Relaxed surfaces of TiWCo6 (Fm-3m)

Miller indices refer to the conventional cell with roughly a = 7.2 Å. A slab's termination, or an adsorbate's site, needn't be the most stable one. Unless it was free, the lattice is the bulk crystal's, which may come from another functional.

A (111) slab (18 Co, 3 Ti and 3 W atoms, net moment 13.1 μB), relaxed in r2SCAN with the first 8 atoms held:
24
Lattice="5.0454 0 0 -2.5227 4.3694 0 0 0 25.0388" pbc="T T F"
Co 0 1.456 11.49
W 2.523 1.456 11.49
Co -1.261 3.641 11.49
Co 1.261 3.641 11.49
Co 1.261 0.728 13.549
Co 3.784 0.728 13.549
Ti 0 2.913 13.549
Co 2.523 2.913 13.549
Co 1.277 0.737 7.364
Co 3.769 0.737 7.364
W 0 2.913 7.439
Co 2.523 2.895 7.364
Co -1.257 2.187 9.389
Co 1.257 2.187 9.389
Co 0 4.364 9.389
Ti 0 0 9.474
W 0 0 15.62
Co 2.523 0.006 15.632
Co 1.266 2.182 15.632
Co 3.779 2.182 15.632
Co 0 1.474 17.636
Co -1.246 3.633 17.636
Co 1.246 3.633 17.636
Ti 2.523 1.456 17.652

A (110) slab (30 Co, 5 Ti and 5 W atoms, net moment 22.3 μB), relaxed in r2SCAN with the first 16 atoms held:
40
Lattice="5.0454 0 0 0 7.1352 0 0 0 26.0921" pbc="T T F"
Ti 0 0 11.154
Co 2.523 0 11.154
W 0 3.568 11.154
Co 2.523 3.568 11.154
Co 1.261 1.784 12.415
Co 3.784 1.784 12.415
Co 1.261 5.351 12.415
Co 3.784 5.351 12.415
Co 0 0 13.677
W 2.523 0 13.677
Co 0 3.568 13.677
Ti 2.523 3.568 13.677
Co 1.261 1.784 14.938
Co 3.784 1.784 14.938
Co 1.261 5.351 14.938
Co 3.784 5.351 14.938
Co 1.192 1.764 7.465
Co 3.854 1.764 7.465
Co 1.192 5.371 7.465
Co 3.854 5.371 7.465
Co 0 3.568 8.54
Co 0 0 8.554
W 2.523 0 8.62
Ti 2.523 3.568 8.642
Co 1.263 1.784 9.895
Co 3.783 1.784 9.895
Co 1.263 5.351 9.895
Co 3.783 5.351 9.895
Ti 0 0 16.185
Co 2.523 0 16.232
W 0 3.568 16.168
Co 2.523 3.568 16.25
Co 1.275 1.783 17.517
Co 3.77 1.783 17.517
Co 1.275 5.352 17.517
Co 3.77 5.352 17.517
W 2.523 0 18.533
Co 0 0 18.624
Co 0 3.568 18.582
Ti 2.523 3.568 18.624

A (100) slab (18 Co, 3 Ti and 3 W atoms, net moment 15.4 μB), relaxed in r2SCAN with the first 8 atoms held:
24
Lattice="5.0454 0 0 0 5.0454 0 0 0 23.6591" pbc="T T F"
Co 1.261 1.261 10.938
Co 3.784 1.261 10.938
Co 1.261 3.784 10.938
Co 3.784 3.784 10.938
Ti 0 0 12.721
Co 2.523 0 12.721
Co 0 2.523 12.721
W 2.523 2.523 12.721
Co 1.265 1.265 7.345
Co 3.78 1.265 7.345
Co 1.265 3.78 7.345
Co 3.78 3.78 7.345
Co 2.523 0 9.135
Co 0 2.523 9.135
W 0 0 9.191
Ti 2.523 2.523 9.231
Co 1.269 1.269 14.534
Co 3.777 1.269 14.534
Co 1.269 3.777 14.534
Co 3.777 3.777 14.534
Co 2.523 0 16.116
Co 0 2.523 16.116
W 0 0 16.256
Ti 2.523 2.523 16.389

A (331) slab (42 Co, 7 Ti and 7 W atoms, net moment 32 μB), relaxed in r2SCAN with the first 20 atoms held:
56
Lattice="5.0454 0 0 2.5227 10.9961 0 0 0 26.1986" pbc="T T F"
Co 2.523 1.157 11.462
Ti 5.045 1.157 11.462
Co 3.784 6.656 11.462
Co 6.307 6.656 11.462
Co 1.261 3.183 12.281
Co 3.784 3.183 12.281
W 2.523 8.681 12.281
Co 5.045 8.681 12.281
Ti 2.523 5.209 13.099
Co 5.045 5.209 13.099
Co 3.784 10.707 13.099
Co 6.307 10.707 13.099
W 2.523 1.736 13.918
Co 5.045 1.736 13.918
Co 3.784 7.234 13.918
Co 6.307 7.234 13.918
Co 1.261 3.762 14.736
Co 3.784 3.762 14.736
Co 2.523 9.26 14.736
Ti 5.045 9.26 14.736
Co 1.232 2.013 7.36
Co 3.814 2.013 7.36
Ti 2.523 3.964 8.239
Co 5.045 3.956 8.211
Co 3.713 9.653 8.333
Co 6.378 9.653 8.333
Co 5.045 0.712 8.893
W 2.523 0.683 8.989
Co 3.758 6.055 8.973
Co 6.333 6.055 8.973
Co 2.523 8.01 9.732
Co 1.27 2.627 9.88
Co 3.775 2.627 9.88
Ti 5.045 8.05 9.863
Co 2.523 4.658 10.618
W 5.045 4.655 10.613
Co 3.789 10.129 10.622
Co 6.302 10.129 10.622
W 5.045 5.786 15.526
Co 1.26 0.28 15.592
Co 3.785 0.28 15.592
Co 2.523 5.796 15.603
Ti 5.045 2.361 16.35
Co 2.523 2.322 16.399
Co 3.774 7.829 16.404
Co 6.317 7.829 16.404
W 2.523 9.779 17.094
Co 1.278 4.35 17.253
Co 3.767 4.35 17.253
Co 5.045 9.767 17.304
Co 5.045 6.342 17.873
Ti 2.523 6.361 17.907
Co 1.274 0.799 17.963
Co 3.771 0.799 17.963
W 2.523 2.849 18.627
Co 5.045 2.827 18.711
